Relaxed structures: Pna21 ZnGeN2(100) on R-3m MgCN2(01-12)

1 cell of ZnGeN2(100) on 2 of MgCN2(01-12), with [001] along [01-1-1]; the film is strained by +1.0% and −2.3% in the plane and +0.3% along its normal. The learned potential PET-MAD placed the film on the substrate, for up to three pairs of terminations. DFT then relaxed up to 6 Å on each side of the interface, with the rest of the substrate held and the rest of the film rigid, and the same atoms of each slab alone.

The interface (14 C, 14 Ge, 14 Mg, 56 N and 14 Zn atoms), relaxed in r2SCAN+rVV10:
112
Lattice="0 5.0642 0 -6.4857 0 0 0 0 50.4" pbc="T T F"
N -4.866 2.479 7.354
N -1.623 2.479 7.354
C -4.864 1.314 7.68
C -1.621 1.314 7.68
Mg -3.244 3.781 7.794
Mg -0.001 3.781 7.794
N -4.865 0.133 8.048
N -1.622 0.133 8.048
N -3.244 3.556 9.926
N -0.001 3.556 9.926
C -3.244 2.411 10.34
C -0.001 2.411 10.34
Mg -4.866 4.945 10.289
Mg -1.623 4.945 10.289
N -3.243 1.263 10.752
N -0.001 1.263 10.752
N -4.864 4.582 12.471
N -1.621 4.582 12.471
Mg -3.243 0.911 12.924
Mg 0 0.911 12.924
C -4.864 3.443 12.924
C -1.621 3.443 12.924
N -4.864 2.304 13.377
N -1.621 2.304 13.377
N -3.243 0.556 15.081
N 0 0.556 15.081
Mg -4.864 1.949 15.534
Mg -1.621 1.949 15.534
C -3.243 4.481 15.534
C 0 4.481 15.534
N -3.243 3.343 15.987
N 0 3.343 15.987
N -4.864 1.594 17.69
N -1.621 1.594 17.69
C -4.864 0.456 18.143
C -1.621 0.456 18.143
Mg -3.243 2.988 18.143
Mg 0 2.988 18.143
N -4.864 4.381 18.596
N -1.621 4.381 18.596
N -3.225 2.635 20.3
N -0.007 2.616 20.321
Mg -4.867 4.03 20.739
Mg -1.618 4.044 20.745
C -3.232 1.503 20.767
C -0.017 1.476 20.777
N -0.027 0.341 21.23
N -3.24 0.373 21.235
N -4.769 3.613 22.841
N -1.59 3.728 22.948
C -4.944 2.472 23.252
Mg -3.342 5.027 23.417
C -1.851 2.681 23.493
Mg -6.37 4.817 23.512
N -5.11 1.356 23.689
N -2.123 1.61 24.034
N -6.124 4.5 25.578
N -3.052 4.694 25.654
Zn -6.061 1.39 25.869
Ge -2.816 1.426 25.862
N -4.352 2.191 26.495
Ge -4.593 4.037 26.468
Zn -1.29 4.028 26.537
N -1.314 2.014 26.725
N -4.599 4.546 28.298
Zn -4.467 1.492 28.434
Ge -1.238 1.474 28.499
N -1.167 4.696 28.513
N -6.187 2.171 29.232
Ge -6.103 4.022 29.269
Zn -2.9 4.032 29.298
N -2.762 2.02 29.403
Zn -6.122 1.49 31.14
N -6.01 4.542 31.06
Ge -2.865 1.48 31.171
N -2.969 4.697 31.232
N -4.394 2.164 31.948
Ge -4.497 4.011 32.01
Zn -1.24 4.024 32.04
N -1.349 2.01 32.12
N -4.593 4.541 33.788
Zn -4.482 1.492 33.87
Ge -1.254 1.48 33.9
N -1.152 4.697 33.961
N -6.21 2.165 34.678
Ge -6.107 4.011 34.738
N -2.767 2.011 34.849
Zn -2.88 4.023 34.77
N -6.01 4.542 36.517
Zn -6.122 1.49 36.598
Ge -2.865 1.48 36.628
N -2.969 4.697 36.689
N -4.394 2.164 37.405
Ge -4.497 4.011 37.467
Zn -1.24 4.024 37.497
N -1.349 2.01 37.578
N -4.594 4.548 39.248
Zn -4.478 1.497 39.34
Ge -1.264 1.5 39.368
N -1.163 4.709 39.412
N -6.207 2.163 40.127
Ge -6.126 3.998 40.142
Zn -2.865 4.004 40.172
N -2.782 1.998 40.315
N -6.008 4.561 41.962
Zn -6.165 1.486 42.165
Ge -2.772 1.515 42.173
N -2.915 4.722 42.197
Ge -4.446 3.884 42.568
N -4.394 2.157 42.81
Zn -1.228 3.848 42.781
N -1.309 1.99 43.065

The strained slab of Pna21 ZnGeN2(100) alone (14 Ge, 28 N and 14 Zn atoms), relaxed in r2SCAN+rVV10:
56
Lattice="0 5.0642 0 -6.4857 0 0 0 0 30.72" pbc="T T F"
N -6.048 4.516 6.607
Zn -6.131 1.317 6.895
N -2.955 4.679 6.881
Ge -2.908 1.348 7.091
N -4.439 2.181 7.505
Ge -4.583 4.04 7.501
Zn -1.191 4.013 7.512
N -1.348 2.024 7.723
N -4.571 4.52 9.368
Zn -4.489 1.462 9.505
Ge -1.232 1.454 9.532
N -1.145 4.687 9.559
N -6.194 2.167 10.266
Ge -6.086 4.019 10.31
Zn -2.874 4.02 10.335
N -2.76 2.004 10.432
N -6 4.532 12.102
Zn -6.112 1.481 12.182
Ge -2.854 1.47 12.213
N -2.958 4.688 12.274
N -4.383 2.155 12.99
Ge -4.487 4.001 13.052
Zn -1.23 4.015 13.082
N -1.339 2 13.162
N -4.582 4.532 14.83
Zn -4.472 1.482 14.912
Ge -1.244 1.47 14.942
N -1.141 4.687 15.003
N -6.2 2.156 15.72
Ge -6.097 4.002 15.78
Zn -2.869 4.013 15.812
N -2.756 2.001 15.891
Zn -6.112 1.481 17.64
N -6 4.532 17.559
Ge -2.854 1.47 17.67
N -2.958 4.688 17.731
N -4.383 2.155 18.448
Ge -4.487 4.001 18.509
Zn -1.23 4.015 18.54
N -1.339 2 18.62
N -4.583 4.538 20.29
Zn -4.467 1.487 20.382
Ge -1.254 1.49 20.41
N -1.152 4.7 20.454
N -6.196 2.154 21.17
Ge -6.115 3.989 21.184
Zn -2.855 3.995 21.214
N -2.771 1.988 21.357
N -5.998 4.551 23.004
Zn -6.154 1.477 23.207
Ge -2.761 1.506 23.215
N -2.905 4.712 23.239
Ge -4.435 3.875 23.61
Zn -1.218 3.838 23.823
N -4.383 2.148 23.852
N -1.298 1.98 24.107
